Relaxed structures: NaSbO3/PbTiO3 on CaZr0.5Ge0.5O3(001)

Each layer is strained to the substrate's lattice, and an alloy is one ordered cell. In a superlattice, the layers' middles were held while the interfaces relaxed.

Bulk NaSbO3, strained in its (001) plane, started from a⁻a⁻c⁺ tilts (NaSbO3), relaxed in r2SCAN:
{"group": "Pnma", "cell": {"a": 5.471, "b": 7.658, "c": 5.471}, "sites": [["Na", "4c", 0.036, 0.75, 0.4926], ["O", "4c", 0.0223, 0.25, 0.0881], ["O", "8d", 0.2085, 0.045, 0.7068], ["Sb", "4a", 0, 0, 0]]}

Bulk NaSbO3, strained in its (001) plane, started from a⁻a⁻c⁻ tilts (NaSbO3), relaxed in r2SCAN:
{"group": "C2/c", "cell": {"a": 9.427, "b": 5.471, "c": 5.471, "beta": 125.43}, "sites": [["Na", "4e", 0, 0.2523, 0.75], ["O", "4e", 0, 0.1653, 0.25], ["O", "8f", 0.2072, 0.4638, 0.1711], ["Sb", "4d", 0.25, 0.25, 0.5]]}

A superlattice of the two layers (11 Na, 72 O, 13 Pb, 11 Sb and 13 Ti atoms), relaxed in r2SCAN:
120
Lattice="5.471 0 0 0 5.471 0 0 -0.0032 47.0608" pbc="T T T"
Sb 0.004 5.449 0.02
Ti 2.721 2.709 0.106
O 3.93 1.198 0.177
O 4.262 3.915 0.183
O 0.436 0.095 1.937
Na 5.455 2.585 1.864
O 2.36 2.798 1.925
Na 2.763 5.307 1.865
O 3.855 1.119 3.502
O 4.348 3.859 3.493
Sb 2.739 2.729 3.846
Sb 5.464 5.467 3.845
O 1.128 1.591 4.178
O 1.604 4.325 4.171
Na 2.692 0.193 5.741
Na 0.042 2.93 5.744
O 3.223 2.609 5.752
O 4.984 5.34 5.753
O 1.132 1.595 7.313
O 1.604 4.33 7.313
Sb 0 0 7.658
Sb 2.736 2.736 7.658
O 3.867 1.141 8.002
O 4.339 3.876 8.002
O 0.482 0.122 9.572
Na 5.43 2.539 9.572
O 2.254 2.858 9.572
Na 2.776 5.274 9.572
O 3.867 1.141 11.142
O 4.339 3.876 11.142
Sb 0 0 11.486
Sb 2.736 2.736 11.486
O 1.132 1.595 11.831
O 1.604 4.33 11.831
Na 2.695 0.197 13.401
O 3.217 2.613 13.401
Na 0.041 2.932 13.401
O 4.989 5.349 13.401
O 1.128 1.598 14.961
O 1.606 4.336 14.99
Sb 5.465 0.006 15.311
Sb 2.736 2.734 15.311
O 3.858 1.136 15.65
O 4.341 3.875 15.658
O 0.444 0.159 17.224
Na 5.442 2.561 17.234
O 2.275 2.816 17.223
Na 2.755 5.278 17.223
O 4.333 3.877 18.82
O 3.835 1.115 18.876
Sb 5.468 0 19.14
Sb 2.727 2.732 19.144
O 1.627 4.368 19.327
O 1.092 1.639 19.473
O 3.031 2.774 21.085
O 5.249 5.371 21.089
Pb 2.727 0.032 21.283
Na 5.463 2.801 21.321
O 1.315 1.435 22.97
O 1.418 4.156 23.015
Ti 5.465 0.018 23.1
Ti 2.743 2.753 23.094
O 4.061 1.329 23.191
O 4.138 4.081 23.226
Pb 0.003 2.741 25.05
O 0.107 0.024 25.076
Pb 2.742 0.005 25.093
O 2.638 2.721 25.077
O 4.227 1.489 27.033
O 3.986 4.225 27.022
Ti 0.012 0.005 27.072
O 1.497 1.243 27.125
Ti 2.729 2.737 27.069
O 1.247 3.98 27.105
O 2.769 2.742 29.066
Pb 5.465 2.733 29.061
Pb 2.746 5.466 29.068
O 5.44 5.467 29.066
Ti 0 -0.001 31.059
O 3.969 1.232 31.062
O 1.233 1.501 31.057
Ti 2.736 2.734 31.059
O 4.238 3.967 31.062
O 1.502 4.237 31.057
O 0.004 -0.002 33.059
Pb 2.735 -0.002 33.059
Pb 0.001 2.734 33.059
O 2.732 2.734 33.059
Ti 0 -0.002 35.06
O 1.502 1.231 35.062
O 4.238 1.501 35.057
Ti 2.736 2.734 35.06
O 1.233 3.967 35.062
O 3.969 4.236 35.057
Pb 2.736 -0.002 37.06
O 5.467 -0.002 37.06
Pb -0.001 2.734 37.06
O 2.739 2.734 37.06
Ti 0.005 -0.002 39.014
O 1.219 1.509 39.032
O 1.505 4.254 39.032
O 3.97 1.229 39.079
Ti 2.731 2.734 39.092
O 4.244 3.975 39.079
Pb 0.011 2.73 41.045
O 2.667 2.742 41.024
Pb 2.733 5.464 41.043
O 0.066 0.004 41.06
O 4.193 1.463 42.967
O 4.009 4.206 42.964
Ti 5.463 5.467 42.97
O 1.437 1.295 43.114
Ti 2.751 2.732 43.124
O 1.279 4.035 43.113
Pb 2.73 0 45.005
Pb 0.008 2.739 45.008
O 2.88 2.733 45.022
O 5.278 5.455 45.086
O 1.22 1.513 46.842
O 1.53 4.229 46.843
